Relaxed structures: amorphous SiO2/HfO2 with an oxide layer of 50% Ta and 50% Tm

Each slab has the added oxide between SiO2 below and HfO2 above. Learned potentials melted, quenched and relaxed it. DFT then relaxed only its middle, for up to 12 steps.

A slab (Hf24O112Si24Ta4Tm4), relaxed in r2SCAN:
168
Lattice="10.5 0 0 0 10.5 0 0 0 30" pbc="T T F"
O 4.05 3.231 5.453
O 6.595 4.036 5.525
O 1.349 4.02 5.705
O 7.47 6.649 5.716
O 6.12 1.372 5.862
O 3.249 5.728 5.936
O 5.039 7.69 5.871
Si 5.555 2.891 6.037
O 9.084 4.483 6.124
O 6.96 9.418 6.072
Si 2.902 4.169 6.185
Si 7.578 5.099 6.29
Si 6.583 7.89 6.352
O 8.576 0.774 6.544
Si 0.034 3.964 6.69
Si 3.808 7.034 6.7
Si 7.029 0.372 6.798
O 2.605 8.134 6.809
O 0.534 10.145 7.042
O 0.008 2.388 7.077
Si 9.966 0.881 7.354
O 5.448 2.96 7.644
Si 1.488 8.949 7.695
O 2.979 3.756 7.777
O 6.995 5.216 7.825
O 0.316 5.029 7.881
O 6.71 7.757 7.976
O 4.504 6.445 8.074
O 0.514 7.755 8.251
O 6.599 0.377 8.423
Si 6.077 6.374 8.543
Si 4.164 3.02 8.601
O 2.411 9.719 8.781
O 9.461 0.794 8.884
Si 0.559 6.25 8.892
O 3.743 1.508 9.009
O 1.333 1.483 9.629
Si 2.642 0.565 9.662
O 9.982 3.204 9.945
O 4.756 3.818 9.886
O 9.673 5.8 9.866
Si 6.572 0.248 10.029
Si 10.296 1.648 9.992
O 1.723 6.295 10.015
O 7.516 3.926 10.097
O 6.131 6.568 10.143
O 5.898 9.3 10.413
Si 9.039 4.418 10.515
O 6.031 1.671 10.587
Si 6.099 3.326 10.712
O 7.963 0.081 10.839
Si 6.365 7.869 11.103
O 3.063 0.3 11.189
O 10.162 1.079 11.534
Si 1.457 6.9 11.526
O 0.179 7.937 11.5
O 7.925 7.757 11.553
O 2.815 7.651 11.958
O 9.135 4.299 12.142
Si 8.758 0.4 12.174
O 6.03 3.797 12.222
O 5.421 7.725 12.403
Si 9.3 8.001 12.388
O 1.117 5.75 12.597
Si 3.293 0.558 12.768
O 9.159 9.54 12.934
Si 3.965 8.077 13.011
O 8.303 1.612 13.123
O 3.795 9.654 13.342
O 4.291 1.694 13.358
O 1.959 1.201 13.493
Tm 0.068 2.286 13.475
Tm 7.592 3.615 13.512
O 9.482 6.942 13.608
O 1.603 3.739 14.153
Ta 0.161 5.538 14.279
O 3.857 7.421 14.462
Ta 3.075 2.666 14.61
O 9.612 3.883 14.678
O 4.554 3.845 14.886
O 10.143 0.928 15.007
O 1.482 6.261 15.365
O 7.089 4.392 15.533
Si 5.568 4.388 16.008
O 9.664 5.968 16.094
O 2.741 2.105 16.304
O 4.927 5.874 16.44
Hf 4.019 7.719 16.365
O 8.538 9.587 16.61
Ta 9.679 0.653 16.718
O 5.632 8.694 16.721
Tm 8.937 4.064 16.895
O 7.833 1.825 16.979
O 2.145 8.227 17.086
Hf 0.646 6.665 17.218
O 10.346 2.412 17.372
O 5.376 3.678 17.455
O 0.755 10.436 17.527
O 2.135 5.497 17.908
Hf 7.158 9.081 17.894
Hf 4.183 5.162 18.235
Tm 1.769 1.824 18.319
O 10.071 5.249 18.596
O 4.045 7.219 18.576
O 6.078 0.231 18.654
O 3.318 0.164 18.773
O 8.629 0.31 18.842
Ta 7.321 1.751 18.796
O 7.968 7.518 18.776
O 7.963 3.577 18.896
Hf 1.887 9.193 18.91
O 3.18 3.556 19.088
O 0.435 7.731 19.124
Hf 1.446 4.846 19.75
O 0.6 3.061 19.925
O 5.243 5.282 19.939
O 0.908 0.11 20.02
O 5.792 2.072 20.179
Hf 9.259 7.048 20.249
Hf 4.601 0.182 20.268
Hf 9.274 3.905 20.439
O 5.642 8.901 20.436
Hf 4.525 7.313 20.518
Hf 9.6 0.166 20.59
Hf 4.467 3.453 20.648
O 3.034 8.793 20.749
O 8.468 1.923 20.847
O 3.317 1.824 21.033
O 0.109 5.513 20.996
O 2.965 5.47 20.98
O 8.104 5.49 20.98
O 8.737 8.924 20.969
O 4.258 0.187 22.626
O 9.507 0.188 22.619
O 4.256 3.683 22.627
O 9.505 3.685 22.621
O 4.253 7.182 22.62
O 9.503 7.183 22.615
O 1.728 0.187 22.82
O 6.976 0.183 22.816
O 1.726 3.684 22.82
O 6.975 3.682 22.819
O 1.722 7.185 22.809
O 6.973 7.184 22.809
Hf 2.842 1.936 23.11
Hf 8.091 1.933 23.104
Hf 2.839 5.436 23.104
Hf 8.089 5.434 23.098
Hf 2.839 8.934 23.102
Hf 8.089 8.933 23.096
Hf 0.253 0.183 24.207
Hf 5.504 0.181 24.211
Hf 0.251 3.684 24.209
Hf 5.503 3.682 24.212
Hf 0.25 7.184 24.201
Hf 5.503 7.181 24.204
O 1.396 1.935 24.634
O 4.205 1.937 24.59
O 6.648 1.931 24.63
O 9.454 1.936 24.581
O 1.395 5.437 24.628
O 4.204 5.437 24.581
O 6.647 5.435 24.626
O 9.452 5.439 24.577
O 1.397 8.931 24.626
O 4.206 8.932 24.576
O 6.649 8.929 24.626
O 9.455 8.935 24.571

A slab (Hf24O112Si24Ta4Tm4), relaxed in r2SCAN:
168
Lattice="10.5 0 0 0 10.5 0 0 0 29" pbc="T T F"
O 5.556 5.339 5.054
O 2.915 6.08 5.081
O 3.831 10.454 5.093
O 4.749 7.971 5.175
O 6.627 9.704 5.197
O 1.243 9.675 5.328
O 7.293 3.114 5.606
Si 4.431 6.442 5.559
O 9.223 9.119 5.596
Si 5.069 9.499 5.633
O 1.045 4.351 5.715
O 0.517 7.113 5.713
Si 2.395 0.167 5.891
O 1.891 1.73 5.946
O 9.864 2.401 6.018
Si 1.555 5.878 5.97
Si 6.113 4.17 6.052
Si 0.204 8.68 6.105
Si 7.862 9.688 6.274
Si 0.844 2.901 6.451
O 4.822 3.277 6.525
Si 8.362 2.306 6.583
O 8.015 0.734 6.763
O 4.457 6.346 7.173
O 5.171 9.845 7.232
O 6.718 4.893 7.391
O 2.683 10.059 7.378
O 7.599 8.615 7.489
O 1.917 5.953 7.552
O 0.293 8.938 7.712
Si 4.509 2.993 8.104
O 8.348 3.036 8.054
O 0.941 3.118 8.064
Si 3.371 5.82 8.236
Si 4.021 10.445 8.214
O 3.85 1.557 8.303
Si 7.117 3.914 8.635
O 3.652 4.265 8.654
O 10.383 0.758 8.769
O 5.883 2.941 8.973
Si 7.699 8.724 9.111
Si 0.045 9.67 9.102
Si 0.672 2.077 9.312
O 3.231 6.697 9.591
O 7.086 7.356 9.693
O 9.211 8.961 9.667
O 3.808 9.979 9.735
O 6.951 10.039 9.751
O 7.577 4.739 9.926
O 1.977 1.489 10.12
O 1.236 9.496 10.187
O 10.294 2.854 10.407
Si 2.477 10.496 10.556
Si 7.442 6.156 10.717
Si 2.747 6.575 11.142
Si 7.335 0.111 11.226
O 1.137 6.339 11.318
O 8.906 6.483 11.317
O 8.649 1.038 11.392
O 6.052 1.046 11.719
O 3.598 5.347 11.752
O 6.247 6.006 11.785
O 3.203 7.906 11.927
Ta 9.546 2.653 12.147
Si 10.249 6.032 12.111
O 2.858 10.451 12.121
O 7.365 9.364 12.286
O 10.076 4.45 12.4
O 5.335 3.686 12.643
Si 4.995 5.287 12.579
Si 3.223 9.114 12.998
O 7.886 3.01 13.067
Ta 6.185 2.126 13.231
O 0.308 1.959 13.362
O 10.175 6.763 13.552
O 4.786 9.285 13.563
O 4.842 5.887 14.028
Ta 6.585 9.324 14.038
O 2.215 8.934 14.2
O 7.223 0.723 14.271
O 4.787 1.776 14.529
O 6.989 7.519 14.495
Si 0.483 2.339 14.956
Hf 8.952 7.172 15.011
O 9.005 9.184 14.992
O 9.944 3.474 15.38
O 2.008 2.565 15.544
Tm 0.75 9.295 15.588
O 0.081 0.927 15.761
Tm 5.702 6.173 15.88
O 6.289 9.704 15.994
O 4.94 4.026 16.106
Ta 4.069 2.461 16.169
Tm 8.211 0.189 16.416
O 10.342 7.512 16.431
O 3.035 0.311 16.467
O 8.056 5.976 16.472
O 4.41 7.813 16.661
Tm 8.951 3.952 17.15
Hf 4.617 9.773 17.14
O 5.32 1.476 17.371
Hf 1.483 1.308 17.458
O 8.057 1.909 17.745
O 0.69 9.864 17.729
O 3.037 2.67 17.898
O 5.519 5.811 18.046
O 0.012 2.508 18.096
O 8.451 9.158 18.069
Hf 9.378 7.252 18.205
O 10.071 5.379 18.251
O 2.377 6.118 18.564
Hf 3.982 7.141 18.571
O 5.706 9.242 18.723
O 3.053 8.925 18.796
Hf 6.262 2.053 19.196
O 7.587 3.768 19.301
O 2.051 0.839 19.406
Hf 9.301 2.051 19.618
O 7.788 7.067 19.555
Hf 1.29 9.46 19.584
Hf 1.016 5.303 19.716
Hf 6.46 5.462 19.714
Hf 7.269 9.17 19.745
O 0.154 7.55 19.818
O 7.575 0.695 19.93
Hf 3.229 2.368 19.913
O 4.81 0.954 20.093
O 5.091 3.679 20.072
O 10.195 0.331 20.203
O 10.125 3.792 20.294
O 2.337 4.006 20.277
O 5.062 7.067 20.256
O 1.102 2.143 21.819
O 6.352 2.143 21.817
O 1.104 5.643 21.821
O 6.354 5.644 21.818
O 1.107 9.137 21.823
O 6.354 9.14 21.819
O 9.075 2.142 22.011
O 3.826 2.151 22.012
O 9.076 5.646 22.015
O 3.824 5.653 22.014
O 3.826 9.148 22.014
O 9.078 9.142 22.014
Hf 4.941 0.399 22.3
Hf 10.192 0.393 22.301
Hf 4.941 3.901 22.3
Hf 10.191 3.894 22.301
Hf 4.943 7.4 22.303
Hf 10.195 7.394 22.306
Hf 2.355 2.149 23.402
Hf 7.603 2.142 23.401
Hf 2.355 5.649 23.406
Hf 7.606 5.643 23.404
Hf 2.358 9.147 23.407
Hf 7.607 9.142 23.404
O 1.06 0.399 23.776
O 3.502 0.4 23.825
O 6.308 0.397 23.775
O 8.751 0.393 23.825
O 1.059 3.899 23.776
O 3.502 3.9 23.827
O 6.309 3.897 23.775
O 8.751 3.891 23.824
O 1.064 7.394 23.782
O 3.507 7.401 23.833
O 6.314 7.394 23.777
O 8.756 7.394 23.831

A slab (Hf24O112Si24Ta4Tm4), relaxed in r2SCAN:
168
Lattice="10.5 0 0 0 10.5 0 0 0 29" pbc="T T F"
O 7.792 6.409 5.083
O 9.318 0.576 5.196
O 6.5 4.325 5.235
O 5.131 6.697 5.191
O 0.735 9.336 5.22
O 4.4 3.028 5.273
O 9.634 3.344 5.366
O 7.236 1.981 5.521
O 1.735 3.892 5.458
O 2.828 7.731 5.48
O 10.344 5.91 5.574
Si 6.416 5.857 5.657
Si 5.953 2.95 5.837
O 9.013 8.357 5.836
Si 8.843 1.992 5.856
Si 9.833 9.723 5.932
Si 0.259 4.372 5.977
Si 9.035 6.769 6.038
Si 2.049 9.017 6.077
Si 3.193 3.701 6.186
O 2.794 10.474 6.185
Si 3.943 6.858 6.293
O 3.531 5.275 6.667
O 3.059 2.506 7.308
O 6.294 5.914 7.286
O 9.304 1.963 7.425
O 5.747 2.725 7.426
Si 2.815 0.906 7.538
O 4.352 7.884 7.529
O 9.842 10.011 7.532
O 0.318 4.396 7.604
O 8.743 6.346 7.611
O 1.593 8.544 7.56
O 1.346 0.961 8.228
Si 10.226 0.905 8.259
O 3.918 0.04 8.423
Si 7.461 5.685 8.388
O 7.516 4.09 8.705
Si 4.24 8.946 8.799
Si 6.218 3.151 8.881
O 1.376 6.393 9.038
Si 0.523 5.018 9.112
Si 1.547 8.007 9.069
O 5.094 4.108 9.549
O 5.628 8.882 9.613
O 6.746 6.267 9.732
O 2.969 8.453 9.708
O 9.721 1.066 9.76
O 6.559 1.872 9.788
O 0.309 8.752 9.786
O 9.676 5.424 10.022
O 1.263 3.925 10.092
Si 5.51 5.412 10.425
O 8.189 8.692 10.467
Si 6.614 8.886 10.918
O 4.261 6.215 10.962
Si 9.726 8.746 10.986
Si 6.753 1.431 11.329
Si 9.711 1.135 11.36
O 6.473 10.39 11.522
Si 9.652 5.866 11.613
Si 1.156 3.562 11.685
O 8.279 1.764 11.825
O 6.233 4.821 11.797
O 10.133 7.401 11.805
O 0.318 2.171 11.906
O 9.922 10.108 11.875
O 6.203 7.935 12.124
O 5.716 2.269 12.26
O 0.197 4.765 12.353
O 2.428 3.509 12.612
O 8.429 5.635 12.587
Si 5.95 3.717 12.925
Tm 4.814 6.691 12.901
O 4.755 4.384 13.765
O 3.216 7.819 13.982
O 7.13 3.485 14.062
Tm 9.129 4.405 14.079
Tm 3.063 3.429 14.583
O 2.255 1.323 14.748
O 9.979 0.325 15.024
O 4.802 1.863 15.259
O 0.145 3.224 15.276
O 5.117 6.487 15.304
O 2.458 5.426 15.443
O 9.656 5.839 15.548
O 7.517 1.297 15.577
O 8.005 8.567 15.591
Ta 3.213 7.141 15.654
Ta 0.661 1.45 15.827
Ta 6.399 2.693 15.877
Hf 3.557 0.445 16.097
O 7.136 4.606 16.35
O 4.569 9.284 16.368
Hf 8.537 10.253 16.382
O 4.539 3.962 16.632
Hf 8.803 7.168 16.71
Tm 0.823 4.78 16.849
O 1.799 7.678 16.782
O 1.715 10.413 16.799
Ta 5.581 5.525 16.876
O 2.097 2.937 16.966
O 9.963 1.233 17.468
O 4.249 6.995 17.531
O 9.727 8.881 17.475
O 6.475 2.382 17.732
O 6.904 6.985 17.718
O 3.827 1.257 17.899
O 10.225 6.344 18.001
O 7.068 10.161 17.984
Hf 1.104 8.912 18.203
Hf 5.387 8.864 18.181
Hf 3.547 3.344 18.453
O 2.501 5.088 18.649
O 0.038 3.791 18.787
O 3.274 8.98 18.794
O 5.232 5.032 18.85
Hf 6.649 1.241 19.342
Hf 10.484 1.831 19.282
O 1.189 0.014 19.446
Hf 3.3 6.766 19.371
Hf 6.899 6.091 19.634
Hf 3.245 0.442 19.652
O 8.198 4.665 19.693
Hf 9.944 5.514 19.715
O 5.227 10.246 19.69
O 2.044 2.354 19.835
O 8.551 1.881 19.932
O 4.895 2.343 19.949
O 1.486 7.511 19.89
O 5.21 7.516 19.939
O 8.558 7.245 19.999
O 3.326 1.076 21.616
O 6.827 1.077 21.618
O 10.329 1.075 21.616
O 3.329 6.327 21.608
O 6.83 6.327 21.61
O 10.329 6.326 21.608
O 3.326 3.602 21.803
O 6.828 3.603 21.806
O 10.329 3.602 21.806
O 3.334 8.855 21.805
O 6.832 8.856 21.802
O 10.329 8.854 21.806
Hf 1.577 2.485 22.098
Hf 5.076 2.487 22.096
Hf 8.577 2.487 22.097
Hf 1.581 7.739 22.089
Hf 5.082 7.739 22.089
Hf 8.579 7.738 22.092
Hf 3.328 5.075 23.192
Hf 6.829 5.075 23.194
Hf 10.33 5.074 23.194
Hf 3.331 10.322 23.199
Hf 6.831 10.323 23.2
Hf 10.329 10.322 23.2
O 1.577 1.115 23.574
O 5.074 1.119 23.572
O 8.581 1.117 23.572
O 1.579 3.925 23.623
O 5.077 3.929 23.618
O 8.578 3.927 23.621
O 1.577 6.367 23.561
O 5.079 6.37 23.563
O 8.582 6.368 23.566
O 1.582 9.173 23.619
O 5.084 9.175 23.621
O 8.577 9.174 23.624

A slab (Hf24O112Si24Ta4Tm4), relaxed in r2SCAN:
168
Lattice="10.5 0 0 0 10.5 0 0 0 29" pbc="T T F"
O 3.676 7.601 5.011
O 3.082 10.198 5.144
O 5.307 5.463 5.226
O 2.122 2.226 5.307
O 2.661 4.949 5.301
O 0.123 4.007 5.503
O 5.762 9.239 5.518
Si 3.829 6.07 5.608
O 0.396 0.261 5.735
Si 4.127 9.036 5.69
O 7.866 4.524 5.76
O 7.292 7.121 5.751
O 8.358 9.813 5.814
Si 1.979 0.696 5.883
O 8.884 2.026 5.861
Si 1.704 3.715 5.864
Si 6.698 5.622 6.107
Si 9.169 3.607 6.185
Si 7.172 8.71 6.183
Si 9.377 0.523 6.313
O 3.804 6.419 7.191
O 4.008 9.13 7.306
O 2.336 0.606 7.478
O 1.901 3.538 7.467
O 6.119 5.39 7.659
O 9.402 3.874 7.77
O 7.287 8.563 7.817
O 9.405 0.626 7.94
O 8.967 6.445 8.054
Si 3.455 10.267 8.302
Si 4.685 5.792 8.382
Si 9.754 5.168 8.675
O 0.86 5.498 8.727
Si 8.414 7.812 8.728
O 4.608 0.813 8.825
Si 2.047 4.316 8.861
O 3.631 4.699 9.013
O 9.479 8.907 9.16
Si 9.117 10.498 9.371
O 2.49 9.689 9.48
O 5.001 6.739 9.643
O 7.514 0.357 9.698
Si 5.896 0.806 9.98
O 1.744 3.343 10.123
O 9.132 4.883 10.129
O 7.661 7.417 10.11
O 10.401 0.403 10.292
O 6.029 2.401 10.409
Si 1.388 10.18 10.618
Si 4.831 6.334 11.216
O 5.373 10.455 11.228
O 2.205 0.933 11.297
Si 2.287 2.521 11.422
O 5.542 4.863 11.413
Si 5.352 3.268 11.592
O 1.18 8.934 11.558
Si 9.065 4.924 11.72
Si 7.463 7.485 11.685
O 3.812 2.915 11.769
O 3.377 6.489 11.768
O 5.832 7.442 12.031
O 8.506 3.502 12.261
O 0.085 5.093 12.253
O 8.101 6.11 12.273
O 7.983 8.888 12.303
O 1.446 2.926 12.732
Tm 1.734 7.366 12.792
O 8.131 1.008 13.038
Tm 4.817 9.514 12.976
O 6.09 2.851 13.05
Si 7.71 2.549 13.27
Si 0.866 4.246 13.419
O 10.134 7.385 13.395
Si 8.016 9.949 13.53
O 3.05 8.744 13.732
O 1.921 5.279 14.031
O 6.543 9.807 14.231
O 10.315 3.717 14.533
O 9.258 9.628 14.518
O 7.846 2.985 14.843
O 4.266 0.088 15.02
Ta 9.951 7.615 15.147
O 5.064 5.787 15.3
O 7.886 7.52 15.427
O 1.433 7.701 15.355
O 1.085 0.23 15.493
Tm 5.77 3.657 15.639
Hf 2.53 9.498 15.559
Tm 2.884 5.557 15.906
O 9.941 5.838 15.856
O 3.684 3.585 15.999
Ta 9.157 4.109 16.002
Hf 9.712 0.317 16.226
O 7.664 0.493 16.157
O 7.437 5.032 16.235
Ta 6.377 6.81 16.202
O 5.204 8.399 16.19
Ta 5.859 10.489 16.155
O 5.361 1.734 16.834
O 9.943 2.372 16.775
O 10.11 8.781 16.793
O 3.098 6.837 17.67
O 2.849 9.594 17.717
O 5.51 4.242 17.852
O 2.214 4.427 17.921
O 9.573 4.439 17.947
O 2.168 1.775 17.965
Hf 3.895 3.007 17.959
O 5.799 9.863 18.016
O 6.092 6.902 18.106
O 9.539 0.072 18.223
Hf 0.669 3.098 18.358
Hf 4.372 8.264 18.37
Hf 10.075 8.564 18.747
O 8.615 7.327 19.061
O 0.684 6.912 19.223
Hf 2.429 0.329 19.403
O 7.322 1.959 19.434
Hf 2.436 5.848 19.449
O 4.18 1.577 19.456
Hf 5.734 5.4 19.485
Hf 5.932 0.578 19.617
Hf 9.399 5.623 19.581
Hf 8.988 1.034 19.816
O 0.372 1.823 19.803
O 3.998 4.315 19.933
O 4.218 6.877 19.884
O 0.676 4.467 20.029
O 7.598 4.747 20.037
O 0.788 9.615 20.019
O 4.091 9.589 20.011
O 7.681 9.92 20.11
O 2.375 0.362 21.683
O 5.875 0.365 21.678
O 9.366 0.364 21.68
O 2.377 5.614 21.688
O 5.879 5.617 21.69
O 9.368 5.615 21.691
O 2.379 3.085 21.877
O 5.876 3.088 21.882
O 9.374 3.088 21.88
O 2.378 8.335 21.879
O 5.881 8.334 21.882
O 9.377 8.335 21.879
Hf 0.627 4.202 22.169
Hf 4.128 4.201 22.17
Hf 7.625 4.205 22.173
Hf 0.626 9.45 22.165
Hf 4.13 9.449 22.163
Hf 7.627 9.451 22.163
Hf 2.377 1.612 23.267
Hf 5.875 1.611 23.266
Hf 9.373 1.614 23.265
Hf 2.378 6.864 23.271
Hf 5.879 6.864 23.276
Hf 9.376 6.865 23.275
O 0.62 0.317 23.636
O 4.129 0.315 23.636
O 7.622 0.318 23.637
O 0.628 5.568 23.643
O 4.128 5.567 23.645
O 0.628 2.758 23.689
O 4.124 2.757 23.696
O 7.625 2.76 23.696
O 7.624 5.568 23.654
O 0.628 8.01 23.694
O 4.128 8.009 23.694
O 7.63 8.013 23.698

A slab (Hf24O112Si24Ta4Tm4), relaxed in r2SCAN:
168
Lattice="10.5 0 0 0 10.5 0 0 0 30" pbc="T T F"
O 2.317 4.683 5.44
O 4.77 3.497 5.633
O 10.159 4.002 5.602
O 4.715 6.122 5.71
O 7.372 3.883 5.992
Si 3.841 4.795 6.032
O 1.594 2.268 6.213
Si 1.159 3.825 6.228
O 6.919 7.622 6.244
O 6.469 1.469 6.465
Si 6.066 3.047 6.516
O 2.811 0.039 6.586
Si 8.874 3.632 6.554
O 8.157 9.908 6.587
Si 5.41 7.195 6.72
O 8.982 2.022 6.847
O 4.389 8.449 6.788
O 9.612 7.793 7
Si 7.846 0.887 7.143
Si 8.081 8.376 7.128
Si 2.26 1.358 7.362
Si 3.17 9.232 7.479
O 3.602 4.779 7.631
O 1.856 8.238 7.646
O 1.033 4.197 7.815
O 8.996 4.578 7.876
O 5.712 3.369 8.088
Si 0.318 7.854 8.121
O 3.384 2.216 8.175
O 5.585 6.609 8.235
O 1.217 0.791 8.465
Si 4.162 3.597 8.574
O 7.768 0.681 8.728
Si 10.361 4.846 8.729
O 7.567 8.204 8.687
O 0.245 6.421 8.895
O 3.718 9.927 8.855
O 10.392 9.069 9.098
Si 6.73 6.973 9.354
Si 0.476 10.489 9.661
O 7.525 5.657 9.904
O 7.933 2.907 10.048
Si 8.202 1.315 10.139
O 4.115 3.97 10.136
O 9.966 4.424 10.223
O 9.772 0.852 10.335
Si 3.266 9.73 10.407
Si 8.354 4.378 10.557
O 6.023 7.754 10.594
O 1.718 10.153 10.686
O 3.352 8.149 10.956
O 4.361 0.011 11.252
O 7.184 0.773 11.279
Si 4.791 7.527 11.577
Si 3.885 4.467 11.684
O 4.474 5.998 11.854
O 8.211 4.379 12.144
O 2.357 4.538 12.093
Ta 5.923 10.488 12.443
O 4.805 3.573 12.692
O 4.892 8.437 12.933
O 7.284 6.545 13.391
Tm 2.532 7.911 13.39
O 7.145 9.599 13.402
Si 8.239 5.285 13.471
O 5.141 1.181 13.625
O 0.53 8.315 13.595
Tm 1.372 4.445 13.945
O 9.823 5.683 13.95
O 10.492 0.36 14.107
Si 4.691 2.719 14.085
O 10.478 2.936 14.118
O 3.136 2.876 14.598
O 2.53 6.33 14.69
Si 0.523 9.463 14.701
O 7.978 4.414 14.844
Tm 6.625 8.062 14.781
O 2.255 9.579 14.856
Si 10.459 1.678 15.047
O 5.62 3.022 15.337
Ta 9.245 5.76 15.896
O 4.65 8.527 15.901
O 7.478 9.466 16.065
O 1.173 1.534 16.194
O 9.251 1.637 16.179
O 1.454 4.327 16.178
O 7.871 6.855 16.16
O 10.45 9.334 16.193
Tm 7.46 2.938 16.373
O 0.213 6.784 16.466
Ta 3.283 9.514 16.534
Hf 2.86 2.821 16.661
Hf 2.376 6.065 16.695
O 3.796 0.862 16.783
O 3.858 4.65 16.942
O 2.163 8.116 17.21
O 9.207 4.444 17.252
O 6.875 1.105 17.526
Si 7.525 10.087 17.491
Hf 10.402 1.094 17.892
Hf 0.085 8.289 17.959
O 9.017 10.059 18.211
O 6.689 3.608 18.267
O 1.425 2.772 18.437
O 1.175 10.104 18.435
O 4.117 2.711 18.507
O 1.242 5.911 18.513
O 3.832 6.599 18.498
O 6.331 9.445 18.479
O 3.911 9.563 18.535
O 6.275 6.446 18.589
Hf 5.129 0.9 18.716
Hf 5.006 4.707 18.678
Hf 10.458 4.288 18.903
O 9.347 2.393 19.04
O 9.15 7.28 18.988
Ta 5.152 7.999 19.17
Hf 7.595 2.997 20.014
Hf 7.758 6.379 20.042
Hf 2.629 2.692 20.147
O 8.917 4.692 20.111
Hf 2.446 6.346 20.111
Hf 2.361 9.863 20.113
O 3.721 0.938 20.236
O 3.632 4.598 20.155
O 6.346 1.427 20.278
O 1.195 8.088 20.29
O 6.362 4.631 20.53
O 3.774 8.069 20.505
O 1.236 1.108 20.571
O 1.153 4.489 20.575
O 6.405 7.917 20.582
O 2.326 2.847 22.194
O 7.577 2.844 22.197
O 7.574 6.343 22.196
O 2.322 6.354 22.192
O 2.328 9.845 22.189
O 7.58 9.838 22.197
O 5.054 2.845 22.391
O 10.301 2.847 22.385
O 5.049 6.345 22.388
O 10.298 6.348 22.385
O 5.054 9.845 22.39
O 10.303 9.846 22.384
Hf 0.919 1.096 22.675
Hf 6.169 1.094 22.683
Hf 0.915 4.599 22.676
Hf 6.166 4.597 22.682
Hf 0.918 8.097 22.674
Hf 6.167 8.095 22.681
Hf 3.582 2.844 23.778
Hf 8.834 2.844 23.778
Hf 3.579 6.347 23.776
Hf 8.831 6.345 23.778
Hf 3.581 9.844 23.775
Hf 8.836 9.842 23.777
O 2.29 1.098 24.146
O 2.286 4.601 24.147
O 2.289 8.101 24.147
O 4.73 1.094 24.204
O 7.543 1.097 24.152
O 9.983 1.094 24.198
O 4.727 4.596 24.204
O 7.54 4.597 24.151
O 9.98 4.596 24.201
O 4.729 8.093 24.203
O 7.54 8.094 24.154
O 9.982 8.095 24.201
